Relaxed structures: Fe3Al2B2

In Fe3Al2B2, every Al atom was replaced by Cd, In or Tl. Each began in the structure of Fe3Al2B2, and the atoms and the lattice relaxed within its symmetry.

Fe3Cd2B2 (Cmmm), held on the lattice of Fe3Al2B2, spin-polarized, relaxed in PBEsol (VASP):
{"group": "Cmmm", "cell": {"a": 2.891, "b": 16.432, "c": 2.828}, "sites": [["B", "4j", 0, 0.2765, 0.5], ["Cd", "4j", 0, 0.4112, 0.5], ["Fe", "2a", 0, 0, 0], ["Fe", "4i", 0, 0.1891, 0]]}
